Relaxed surfaces of ZnGeSb2 (I-42d)

Miller indices refer to the conventional cell with roughly a = 6.1 Å, c = 12.1 Å. A slab's termination, or an adsorbate's site, needn't be the most stable one. Unless it was free, the lattice is the bulk crystal's, which may come from another functional.

A (101) slab (6 Ge, 12 Sb and 6 Zn atoms), relaxed in r2SCAN with the first 10 atoms held:
24
Lattice="6.1207 0 0 -3.0603 6.8039 0 0 0 29.9964" pbc="T T F"
Zn 3.06 4.051 11.923
Sb 1.555 2.006 12.607
Zn 0 6.765 13.29
Sb -1.53 4.731 13.951
Ge 0 2.674 14.657
Sb 4.565 0.629 15.34
Ge 3.06 5.388 16.023
Sb 1.53 3.332 16.729
Zn 3.06 1.298 17.39
Sb -1.505 6.057 18.073
Sb 1.997 5.371 7.226
Zn 2.611 2.99 8.173
Sb 1.302 0.48 8.371
Ge 0.113 5.462 9.128
Sb -1.486 3.344 9.843
Ge 0 1.267 10.568
Sb 1.491 6.074 11.309
Zn -0.066 3.942 18.759
Sb 4.475 1.963 19.481
Ge 3.042 6.763 20.106
Sb 1.685 4.517 20.686
Ge 3.274 2.622 21.842
Zn -0.071 5.827 21.968
Sb 1.24 0.813 22.315

A (110) slab (6 Ge, 12 Sb and 6 Zn atoms), relaxed in r2SCAN:
24
Lattice="7.4605 0 0 -2.4391 7.0505 0 0 0 25.1355" pbc="T T F"
Sb 3.686 2.68 6.743
Sb -1.257 6.272 7.073
Ge 3.516 0.307 7.667
Zn 5.897 3.693 7.684
Zn 2.666 3.347 9.135
Sb 2.579 6.02 9.317
Ge -2.411 7.001 9.35
Sb 0.127 2.609 9.357
Sb 3.856 2.583 11.387
Sb -1.134 6.141 11.528
Zn 1.336 6.999 11.47
Ge -1.103 3.476 11.555
Ge 2.627 3.476 13.581
Sb 2.596 6.141 13.608
Sb 0.125 2.583 13.749
Zn -2.395 6.999 13.665
Sb 3.857 2.609 15.779
Sb -1.151 6.02 15.818
Ge 1.32 7.001 15.786
Zn -1.065 3.347 16.001
Ge 7.246 0.307 17.469
Zn 2.167 3.693 17.452
Sb 2.474 6.272 18.062
Sb -0.044 2.68 18.392

A (101) slab (12 Ge, 24 Sb and 12 Zn atoms), relaxed in r2SCAN with the first 22 atoms held:
48
Lattice="7.4605 0 0 -2.4391 11.164 0 0 0 30.6797" pbc="T T F"
Zn 4.95 1.129 11.923
Zn 0 6.711 11.923
Sb 3.702 3.341 12.607
Sb -1.248 8.923 12.607
Zn 1.22 2.807 13.29
Zn 3.73 8.389 13.29
Sb -0.008 5.037 13.951
Sb 2.503 10.619 13.951
Ge 4.95 4.485 14.657
Ge 0 10.067 14.657
Sb 1.212 1.16 15.34
Sb 3.723 6.742 15.34
Ge 6.169 0.581 16.023
Ge 1.22 6.163 16.023
Sb 4.922 2.82 16.729
Sb -0.028 8.402 16.729
Zn 2.439 2.259 17.39
Zn 4.95 7.841 17.39
Sb 1.191 4.47 18.073
Sb 3.702 10.052 18.073
Zn 6.169 3.936 18.756
Zn 1.22 9.518 18.756
Sb 1.593 7.046 7.262
Sb 5.126 9.592 8.292
Zn -0.789 7.447 8.356
Zn 3.345 2.058 8.482
Sb 2.088 4.363 8.596
Ge -0.379 3.138 8.891
Ge 2.695 8.709 9.074
Sb 1.304 11.026 9.845
Sb 6.168 5.458 9.955
Ge -1.283 10.61 10.524
Ge 3.654 5.124 10.651
Sb 0 1.758 11.204
Sb 2.458 7.35 11.335
Sb 4.898 6.175 19.34
Sb 2.574 0.665 19.481
Ge 0.064 0.03 20.084
Ge 2.463 5.555 20.118
Sb 6.171 2.208 20.776
Sb 0.969 7.69 20.757
Ge 5.863 7.193 21.566
Ge 3.757 1.391 21.842
Zn 2.771 8.909 22.071
Sb 2.755 3.963 22.245
Sb 5.175 9.697 22.331
Zn -0.199 3.904 22.482
Sb 5.234 5.39 23.464

A (001) slab (12 Ge, 24 Sb and 12 Zn atoms), relaxed in r2SCAN with the first 24 atoms held:
48
Lattice="8.6559 0 0 0 8.6559 0 0 0 30.9913" pbc="T T F"
Sb 6.474 0.018 11.698
Sb 2.146 4.346 11.698
Sb 6.51 4.31 11.698
Sb 2.182 8.638 11.698
Ge 2.164 2.164 13.217
Zn 6.492 2.164 13.217
Zn 2.164 6.492 13.217
Ge 6.492 6.492 13.217
Sb 8.638 2.146 14.736
Sb 4.346 2.182 14.736
Sb 0.018 6.51 14.736
Sb 4.31 6.474 14.736
Zn 0 0 16.255
Ge 4.328 0 16.255
Ge 0 4.328 16.255
Zn 4.328 4.328 16.255
Sb 2.146 0.018 17.774
Sb 2.182 4.31 17.774
Sb 6.474 4.346 17.774
Sb 6.51 8.638 17.774
Zn 2.164 2.164 19.294
Ge 6.492 2.164 19.294
Ge 2.164 6.492 19.294
Zn 6.492 6.492 19.294
Ge 6.396 2.59 6.81
Zn 6.232 4.914 7.66
Zn 2.073 2.83 7.864
Ge 1.892 5.327 7.932
Sb 8.359 6.535 8.485
Sb 4.436 2.12 8.594
Sb 8.389 2.152 8.608
Sb 4.179 6.418 8.65
Zn 0.011 4.305 10.131
Ge 8.629 8.644 10.147
Ge 4.326 4.249 10.226
Zn 4.328 8.635 10.159
Sb 4.354 2.163 20.832
Sb 8.629 2.163 20.832
Sb 0.03 6.45 20.818
Sb 4.299 6.531 20.821
Zn 4.051 0.042 22.39
Zn 0.272 4.286 22.391
Ge 4.232 4.339 22.37
Ge 0.094 8.641 22.368
Sb 6.584 5.111 23.534
Sb 6.397 7.873 23.528
Sb 2.097 0.701 24.02
Sb 2.227 3.624 24.019

A (112) slab (6 Ge, 12 Sb and 6 Zn atoms), relaxed in r2SCAN with the first 8 atoms held:
24
Lattice="7.4605 0 0 0 8.6559 0 0 0 22.2263" pbc="T T F"
Sb 2.482 0.018 10.694
Sb 6.213 2.146 10.694
Sb 2.503 4.31 10.665
Sb 6.233 6.51 10.665
Zn 0 0 11.561
Zn 3.73 2.164 11.561
Ge 0 4.328 11.561
Ge 3.73 6.492 11.561
Sb 5.164 0.14 6.908
Sb 1.433 2.024 6.908
Sb 5.273 4.438 7.631
Sb 1.543 6.382 7.631
Zn 2.733 4.041 7.973
Zn 6.463 6.779 7.973
Ge 2.766 0.015 8.051
Ge 6.497 2.149 8.051
Sb 7.22 0.133 14.19
Sb 3.49 2.031 14.19
Sb 7.423 4.252 14.226
Sb 3.693 6.568 14.226
Zn 4.827 4.225 14.474
Zn 1.096 6.595 14.474
Ge 4.84 0.043 15.419
Ge 1.11 2.121 15.419

A (116) slab (12 Ge, 24 Sb and 12 Zn atoms), relaxed in r2SCAN with the first 16 atoms held:
48
Lattice="8.6559 0 0 0 14.3356 0 0 0 23.9193" pbc="T T F"
Ge 0 2.576 10.809
Zn 4.328 2.576 10.809
Ge 2.164 9.744 10.809
Zn 6.492 9.744 10.809
Sb 0.018 5.196 11.26
Sb 4.31 5.164 11.275
Sb 6.51 12.332 11.275
Sb 2.146 12.364 11.26
Zn 2.164 5.824 12.644
Ge 6.492 5.824 12.644
Zn 0 12.992 12.644
Ge 4.328 12.992 12.644
Sb 8.638 1.244 13.11
Sb 4.346 1.276 13.095
Sb 2.182 8.412 13.11
Sb 6.474 8.444 13.095
Sb 6.434 6.193 7.262
Sb 4.386 13.361 7.262
Sb 2.188 6.05 7.461
Sb 8.632 13.218 7.461
Ge 1.13 3.752 7.74
Ge 1.034 10.919 7.74
Zn 7.251 3.822 7.793
Zn 3.569 10.99 7.793
Ge 4.388 6.42 8.91
Zn 8.521 6.472 8.866
Zn 2.299 13.64 8.866
Ge 6.432 13.588 8.91
Sb 6.468 1.901 9.427
Sb 2.173 1.955 9.412
Sb 4.351 9.069 9.427
Sb 8.647 9.123 9.412
Ge 2.128 1.733 14.526
Zn 6.496 1.839 14.544
Ge 0.036 8.901 14.526
Zn 4.324 9.007 14.544
Sb 1.951 4.36 14.874
Sb 0.213 11.528 14.874
Sb 6.383 4.533 15.022
Sb 4.437 11.701 15.022
Ge 4.044 5.522 15.807
Ge 6.776 12.689 15.807
Zn 8.569 5.664 15.935
Zn 2.25 12.832 15.935
Sb 7.262 0.64 16.857
Sb 1.508 0.749 16.947
Sb 3.557 7.808 16.857
Sb 0.656 7.917 16.947

A (114) slab (10 Ge, 20 Sb and 10 Zn atoms), relaxed in r2SCAN with the first 16 atoms held:
40
Lattice="8.6559 0 0 4.328 10.576 0 0 0 25.4909" pbc="T T F"
Ge 2.164 3.517 10.88
Zn 6.492 3.517 10.88
Sb 6.51 6.146 10.891
Sb 10.802 6.175 10.87
Ge 4.328 7.034 12.124
Zn 8.656 7.034 12.124
Sb 4.346 9.692 12.114
Sb 8.638 9.663 12.134
Sb 2.182 2.604 13.377
Sb 6.474 2.633 13.357
Zn 6.492 10.551 13.367
Ge 10.82 10.551 13.367
Zn 4.328 3.492 14.611
Ge 8.656 3.492 14.611
Sb 4.31 6.121 14.621
Sb 8.674 6.15 14.6
Sb 4.578 6.672 6.791
Sb 8.805 6.722 6.977
Zn 3.758 4.435 7.728
Ge 9.906 4.549 7.711
Sb 7.079 9.775 8.005
Zn 11.172 7.121 8.396
Ge 6.6 7.172 8.418
Zn 0.718 0.459 8.993
Sb 11.495 9.633 9.337
Sb 8.679 2.94 9.451
Sb 4.385 2.683 9.615
Ge 4.642 0.013 9.691
Sb 6.578 9.612 15.816
Ge 6.445 6.954 15.895
Zn 10.838 6.985 15.883
Sb 10.775 9.645 15.893
Zn 0.056 0.136 16.6
Sb 4.524 2.286 17.005
Sb 8.758 2.717 17.187
Ge 8.647 10.21 17.459
Ge 2.519 3.739 17.706
Zn 6.45 3.884 17.799
Sb 2.947 6.177 18.365
Sb 5.842 6.306 18.438

A (100) slab (8 Ge, 16 Sb and 8 Zn atoms), relaxed in r2SCAN:
32
Lattice="6.1207 0 0 0 12.1537 0 0 0 26.5716" pbc="T T F"
Sb 4.969 11.29 6.998
Sb 0.982 1.136 7.18
Ge 5.612 3.148 8.392
Ge 3.052 0.096 8.673
Zn 5.831 9.676 8.81
Zn 3.067 5.826 9.504
Sb 1.299 4.155 10.181
Sb 4.738 7.645 10.169
Sb 1.687 10.561 10.214
Sb 4.53 1.583 10.282
Zn 6.107 12.106 11.583
Ge 0.064 5.966 11.726
Zn 3.011 2.966 11.844
Ge 3.124 9.032 11.822
Sb 1.467 1.387 13.258
Sb 4.488 4.569 13.296
Sb 1.593 7.464 13.313
Sb 4.693 10.646 13.275
Ge 6.057 2.955 14.75
Zn 0.05 9.042 14.728
Ge 2.996 12.043 14.845
Zn 3.074 6.029 14.989
Sb 4.651 7.66 16.29
Sb 4.443 1.568 16.403
Sb 1.374 4.484 16.358
Sb 1.762 10.231 16.39
Zn 6.114 11.903 17.067
Zn 3.35 3.599 17.761
Ge 0.009 6.173 17.899
Ge 3.569 9.225 18.18
Sb 2.079 7.213 19.392
Sb 4.212 5.213 19.574

A (211) slab (8 Ge, 16 Sb and 8 Zn atoms), relaxed in r2SCAN with the first 12 atoms held:
32
Lattice="7.4605 0 0 -0.0717 11.4271 0 0 0 24.6496" pbc="T T F"
Zn 6.169 5.706 10.478
Sb 3.687 6.515 10.79
Zn 4.95 1.623 11.146
Sb 2.467 2.419 11.49
Ge 3.659 8.968 11.813
Sb 1.155 9.791 12.169
Ge 2.439 4.886 12.481
Sb 7.396 5.722 12.804
Zn 1.22 0.804 13.148
Sb 6.198 1.613 13.46
Zn 7.389 8.149 13.816
Sb 4.906 8.944 14.161
Sb 2.514 4.077 7.35
Ge 5.147 4.378 7.355
Sb 0.889 0.103 7.927
Sb 7.091 7.313 8.533
Zn 3.152 10.816 8.561
Zn 1.921 6.196 8.817
Ge 1.244 2.525 9.123
Sb 6.152 3.223 9.485
Ge 0.029 9.643 9.725
Sb 5.035 10.59 10.236
Ge 6.17 3.996 14.575
Sb 3.615 4.955 14.887
Ge 5.001 11.424 15.151
Sb 2.611 0.845 15.449
Zn 3.076 7.547 15.382
Zn 1.957 3.289 16.052
Sb 0.781 8.053 16.443
Ge 0.925 10.6 16.521
Sb 7.039 3.429 17.069
Sb 6.415 0.578 17.422

A (213) slab (10 Ge, 20 Sb and 10 Zn atoms), relaxed in r2SCAN with the first 15 atoms held:
40
Lattice="7.4605 0 0 2.5107 13.4539 0 0 0 25.3275" pbc="T T F"
Ge 4.95 7.43 10.816
Sb 7.432 11.851 11.118
Ge 8.68 9.518 11.383
Sb 1.191 0.451 11.676
Zn 4.95 11.607 11.95
Sb 4.942 2.547 12.215
Zn 6.169 0.241 12.517
Sb 1.212 4.67 12.792
Ge 2.439 2.329 13.084
Sb 4.922 6.75 13.387
Ge 6.169 4.418 13.651
Sb 8.652 8.804 13.944
Zn 2.439 6.506 14.218
Sb 4.942 10.9 14.483
Zn 6.169 8.594 14.785
Sb 6.282 11.132 6.729
Sb 2.442 13.022 7.514
Zn 6.953 9.187 8.131
Sb 3.765 1.541 8.173
Zn 4.081 11.076 8.177
Ge 7.485 12.657 8.578
Sb 3.915 5.802 9.048
Ge 1.313 1.193 9.117
Sb 7.455 3.439 9.473
Zn 4.811 3.426 9.707
Sb 7.493 7.571 10.032
Zn 1.614 5.357 10.124
Sb 3.722 9.797 10.472
Sb 8.446 12.986 15.055
Ge 2.388 10.727 15.32
Sb 2.473 1.419 15.62
Zn 7.376 1.483 15.967
Sb 6.188 3.853 16.276
Zn 3.617 3.552 16.434
Ge 6.103 12.505 16.354
Sb 2.455 5.784 16.914
Ge 3.774 8.024 16.964
Ge 7.374 6.099 17.123
Sb 6.718 8.563 17.499
Sb 1.939 9.732 17.797

A (102) slab (10 Ge, 20 Sb and 10 Zn atoms), relaxed in r2SCAN:
40
Lattice="6.1207 0 0 0 17.25 0 0 0 22.9402" pbc="T T F"
Sb 1.342 8.626 6.849
Sb 1.454 13.027 6.784
Sb 1.449 4.197 7.034
Sb 1.554 17.245 6.999
Zn 2.633 10.792 7.548
Zn 2.669 6.502 7.556
Ge 2.723 15.015 7.723
Ge 2.834 2.11 7.802
Sb 4.745 10.815 9.143
Ge 0.158 8.634 9.185
Zn 0.271 12.905 9.208
Ge 0.077 4.349 9.323
Sb 4.659 6.507 9.262
Zn 0.142 17.169 9.317
Sb 4.752 15.018 9.379
Sb 4.778 2.099 9.484
Zn 3.103 6.499 11.381
Sb 1.63 8.666 11.438
Ge 3.244 10.8 11.352
Sb 1.656 4.297 11.47
Sb 1.64 12.922 11.47
Sb 1.63 17.178 11.502
Zn 3.103 2.095 11.559
Ge 3.244 15.044 11.589
Sb 4.778 6.495 13.456
Ge 0.077 4.245 13.618
Zn 0.142 8.675 13.624
Sb 4.752 10.826 13.561
Sb 4.659 2.087 13.678
Zn 0.271 12.939 13.733
Sb 4.745 15.029 13.797
Ge 0.158 17.21 13.755
Ge 2.834 6.484 15.138
Ge 2.723 10.829 15.217
Zn 2.669 2.092 15.384
Zn 2.633 15.052 15.392
Sb 1.449 4.397 15.906
Sb 1.554 8.599 15.942
Sb 1.342 17.218 16.091
Sb 1.454 12.817 16.156

A (103) slab (8 Ge, 16 Sb and 8 Zn atoms), relaxed in r2SCAN with the first 12 atoms held:
32
Lattice="6.1207 0 0 -3.0603 11.0099 0 0 0 27.3846" pbc="T T F"
Ge 3.06 4.156 11.363
Sb 1.53 6.292 11.771
Zn 3.06 8.385 12.207
Sb 1.555 10.5 12.63
Zn 0 1.604 13.052
Sb 4.59 3.698 13.488
Ge 0 5.833 13.896
Sb -1.555 7.948 14.319
Ge 0 10.062 14.741
Sb 1.53 1.188 15.149
Zn 3.06 3.281 15.586
Sb 1.555 5.396 16.008
Sb 1.423 7.264 7.287
Ge 2.012 4.806 7.986
Sb 4.393 0.294 8.186
Ge 2.798 9.142 8.427
Zn -0.4 2.346 9.12
Sb 4.444 4.671 9.135
Zn 0.077 6.624 9.587
Sb -1.427 8.751 10.145
Ge 0.011 10.974 10.506
Sb 1.476 2.055 10.915
Zn 3.108 7.468 16.469
Sb 1.505 9.546 16.904
Ge 0.032 0.699 17.337
Sb 4.677 2.867 17.653
Ge 0.082 5.033 18.155
Sb -1.815 6.841 18.722
Zn -0.564 9.447 18.651
Zn 2.632 2.655 19.291
Sb 1.215 0.445 19.679
Sb 2.098 5.172 19.982

A (111) slab (10 Ge, 20 Sb and 10 Zn atoms), relaxed in r2SCAN with the first 16 atoms held:
40
Lattice="8.6559 0 0 -4.328 12.9013 0 0 0 23.98" pbc="T T F"
Sb 6.51 5.739 10.231
Sb 2.146 5.751 10.198
Zn 0 7.177 10.724
Ge 4.328 7.177 10.724
Sb 4.346 2.163 11.217
Sb -0.018 2.151 11.251
Ge 2.164 3.588 11.744
Zn 6.492 3.588 11.744
Sb -2.182 11.476 12.236
Sb 2.182 11.464 12.27
Zn 0 0 12.763
Ge 4.328 0 12.763
Sb 0.018 7.888 13.256
Sb 4.31 7.876 13.289
Ge -2.164 9.313 13.782
Zn 2.164 9.313 13.782
Sb 4.478 3.672 6.658
Sb 0.091 3.442 6.977
Sb 2.801 12.698 7.858
Zn 5.128 1.478 7.973
Zn 2.338 4.423 7.965
Ge 6.511 4.43 7.968
Ge 0.377 1.468 8.749
Sb 2.873 0.448 8.958
Sb 4.412 9.265 8.996
Sb 0.107 9.444 9.431
Zn -2.116 10.779 9.695
Ge 2.359 10.802 9.701
Sb 6.534 4.121 14.322
Sb 2.034 4.353 14.32
Zn 4.372 5.502 14.328
Ge -0.134 5.822 15.004
Sb -0.167 0.712 15.329
Sb 4.392 0.682 15.331
Zn 2.117 1.919 15.268
Zn 0.027 11.098 16.153
Ge 4.167 11.146 16.167
Ge 6.427 2.214 16.253
Sb -2.252 9.735 16.389
Sb 2.158 9.608 16.491
